Relaxed structures: Fm-3m K2SnCl6(100) on Fm-3m PbS(100)

2 cells of K2SnCl6(100) on 5 of PbS(100), with [010] along [01-3]; the film is strained by −4.9% and −4.9% in the plane and +5.1% along its normal. The learned potential PET-MAD placed the film on the substrate, for up to three pairs of terminations. DFT then relaxed up to 6 Å on each side of the interface, with the rest of the substrate held and the rest of the film rigid, and the same atoms of each slab alone.

The interface (48 Cl, 16 K, 40 Pb, 40 S and 8 Sn atoms), relaxed in r2SCAN+rVV10:
152
Lattice="4.2033 8.4066 0 -8.4066 4.2033 0 0 0 57.6" pbc="T T F"
Pb -2.097 2.104 6.633
Pb -6.3 6.307 6.633
Pb -2.097 6.307 6.633
Pb 2.106 6.307 6.633
Pb -2.097 10.511 6.633
S -8.4 4.211 6.679
S -4.197 4.211 6.679
S 0.006 4.211 6.679
S -4.197 8.414 6.679
S 0.006 8.414 6.679
S -2.096 2.099 9.41
S -6.3 6.302 9.41
S -2.096 6.302 9.41
S 2.107 6.302 9.41
S -2.096 10.505 9.41
Pb -4.201 4.201 9.454
Pb 0.003 4.201 9.454
Pb -4.201 8.404 9.454
Pb 0.003 8.404 9.454
Pb -4.201 12.607 9.454
S 0 0 12.563
Pb -2.102 2.102 12.563
S -4.203 4.203 12.563
S 0 4.203 12.563
Pb -6.305 6.305 12.563
Pb -2.102 6.305 12.563
Pb 2.102 6.305 12.563
S -4.203 8.407 12.563
S 0 8.407 12.563
Pb -2.102 10.508 12.563
Pb 0 0 15.535
S -2.102 2.102 15.535
Pb -4.203 4.203 15.535
Pb 0 4.203 15.535
S -6.305 6.305 15.535
S -2.102 6.305 15.535
S 2.102 6.305 15.535
Pb -4.203 8.407 15.535
Pb 0 8.407 15.535
S -2.102 10.508 15.535
S 0 0 18.507
Pb -2.102 2.102 18.507
S -4.203 4.203 18.507
S 0 4.203 18.507
Pb -6.305 6.305 18.507
Pb -2.102 6.305 18.507
Pb 2.102 6.305 18.507
S -4.203 8.407 18.507
S 0 8.407 18.507
Pb -2.102 10.508 18.507
Pb 0 0 21.48
S -2.102 2.102 21.48
Pb -4.203 4.203 21.48
Pb 0 4.203 21.48
S -6.305 6.305 21.48
S -2.102 6.305 21.48
S 2.102 6.305 21.48
Pb -4.203 8.407 21.48
Pb 0 8.407 21.48
S -2.102 10.508 21.48
Pb -2.108 6.286 24.521
Pb 2.106 6.295 24.545
S -4.2 8.41 24.544
Pb -2.095 2.085 24.583
S -4.212 4.216 24.597
S -0.008 4.193 24.57
Pb -6.336 6.315 24.588
S -0.007 8.397 24.576
Pb -2.108 10.522 24.551
S 0.003 0.008 24.671
S -2.108 6.323 27.321
S 2.092 6.314 27.318
Pb -0.031 8.282 27.322
Pb -4.167 8.438 27.334
S -2.064 10.52 27.329
S -2.11 2.101 27.377
Pb -4.253 4.249 27.357
Pb -0.046 4.171 27.421
S -6.288 6.336 27.44
Pb -4.192 12.538 27.501
Cl -4.363 9.966 30.199
K -3.398 2.013 30.339
Cl -0.299 2.998 30.419
Cl -6.033 3.927 30.817
Cl -2.767 5.411 30.964
K -5.559 7.128 31.146
Cl 0.635 6.169 31.589
Cl -1.461 9.094 32.03
Sn -3.193 10.806 32.148
Sn -0.93 4.508 32.258
Cl 3.537 8.289 32.54
Cl -2.438 2.754 33.103
Cl -4.473 9.186 33.509
Cl 0.854 3.382 33.57
Cl -2.152 11.55 34.336
Cl -1.462 5.722 34.379
K -2.094 8.525 35.338
K 0.101 1.114 35.423
K 1.644 5.72 35.41
Cl 1.141 8.855 35.519
K -3.713 3.763 35.629
Cl -5.09 6.668 35.558
Cl -1.78 2.503 37.994
Cl 1.224 3.805 37.992
Cl -6.385 4.705 37.996
Cl -3.08 5.504 37.999
Sn -5.132 6.756 37.997
Cl -0.08 6.806 37.996
Cl 3.225 7.606 37.999
Cl -3.881 8.808 37.994
Sn 1.173 8.857 37.997
Cl -0.878 10.11 37.992
Cl -5.132 6.759 40.473
Cl 1.173 8.861 40.473
K 0.122 1.501 40.597
K -4.083 3.605 40.594
K 2.222 5.707 40.594
K -1.98 7.806 40.597
Cl -0.926 4.651 40.715
Cl -3.028 10.956 40.715
Cl -2.182 2.603 43.191
Cl 1.123 3.402 43.194
Cl -5.983 4.604 43.189
Sn -0.928 4.654 43.192
Cl -2.979 5.906 43.187
Cl 0.322 6.706 43.189
Cl 3.326 8.008 43.187
Cl -4.284 8.908 43.191
Cl -0.978 9.707 43.194
Sn -3.03 10.959 43.192
K 0.117 1.503 45.719
Cl -0.932 4.658 45.668
K -1.984 7.808 45.719
Cl -3.033 10.963 45.668
K -4.084 3.6 45.819
K 2.221 5.701 45.819
Cl -5.132 6.75 45.971
Cl 1.173 8.852 45.971
Cl -1.635 2.426 48.334
Cl -6.539 4.775 48.338
Cl -0.234 6.877 48.338
Cl -3.736 8.731 48.334
Cl 1.314 3.945 48.483
Cl -3.179 5.356 48.493
Sn -5.136 6.751 48.461
Cl 3.126 7.458 48.493
Sn 1.169 8.853 48.461
Cl -0.787 10.25 48.483
K 0.112 1.5 50.591
K -1.99 7.805 50.591
Cl -5.139 6.755 50.951
Cl 1.165 8.857 50.951

The strained slab of Fm-3m K2SnCl6(100) alone (48 Cl, 16 K and 8 Sn atoms), relaxed in r2SCAN+rVV10:
72
Lattice="4.2033 8.4066 0 -8.4066 4.2033 0 0 0 34.56" pbc="T T F"
Cl -3.772 10.053 6.867
Cl -0.485 3.361 7.008
K -3.393 1.984 7.18
K -5.563 7.479 7.777
Cl -5.713 4.085 8.055
Cl -2.686 5.857 8.104
Cl 0.796 6.239 8.587
Sn -3.041 10.865 9.032
Sn -0.882 4.609 9.093
Cl -1.221 9.223 9.127
Cl 3.607 8.289 9.256
Cl -2.405 2.83 9.844
Cl -4.413 9.132 10.132
Cl 0.917 3.284 10.169
Cl -1.267 5.576 11.374
Cl -2.373 11.482 11.4
K 1.798 5.694 12.134
K -2.106 8.392 12.142
K 0.053 1.252 12.231
Cl -5.092 6.695 12.303
Cl 1.143 8.854 12.27
K -3.793 3.755 12.367
Cl -1.781 2.507 14.748
Cl 1.222 3.809 14.746
Cl -3.883 8.812 14.748
Cl -0.879 10.114 14.746
Cl -6.387 4.709 14.75
Cl -3.081 5.508 14.753
Sn -5.133 6.76 14.751
Cl -0.082 6.811 14.75
Cl 3.223 7.61 14.753
Sn 1.172 8.862 14.751
Cl -5.134 6.763 17.227
Cl 1.171 8.865 17.227
K -4.084 3.61 17.348
K 2.22 5.712 17.348
K 0.12 1.505 17.351
K -1.982 7.81 17.351
Cl -0.928 4.656 17.469
Cl -3.03 10.961 17.469
Cl -2.183 2.608 19.945
Cl 1.122 3.407 19.948
Cl -5.985 4.609 19.943
Sn -0.93 4.659 19.946
Cl -2.981 5.911 19.941
Cl 0.32 6.711 19.943
Cl 3.324 8.012 19.941
Cl -4.285 8.913 19.945
Cl -0.98 9.712 19.948
Sn -3.031 10.964 19.946
Cl -0.933 4.662 22.422
Cl -3.035 10.967 22.422
K 0.116 1.507 22.473
K -1.986 7.812 22.473
K -4.085 3.604 22.573
K 2.22 5.706 22.573
Cl -5.133 6.755 22.725
Cl 1.172 8.856 22.725
Cl -1.636 2.43 25.088
Cl -6.54 4.779 25.092
Cl -0.235 6.881 25.092
Cl -3.738 8.735 25.088
Cl 1.313 3.949 25.237
Cl -3.181 5.361 25.247
Sn -5.137 6.755 25.215
Cl 3.124 7.463 25.247
Sn 1.168 8.857 25.215
Cl -0.789 10.254 25.237
K 0.11 1.505 27.345
K -1.991 7.81 27.345
Cl -5.141 6.76 27.705
Cl 1.164 8.861 27.705
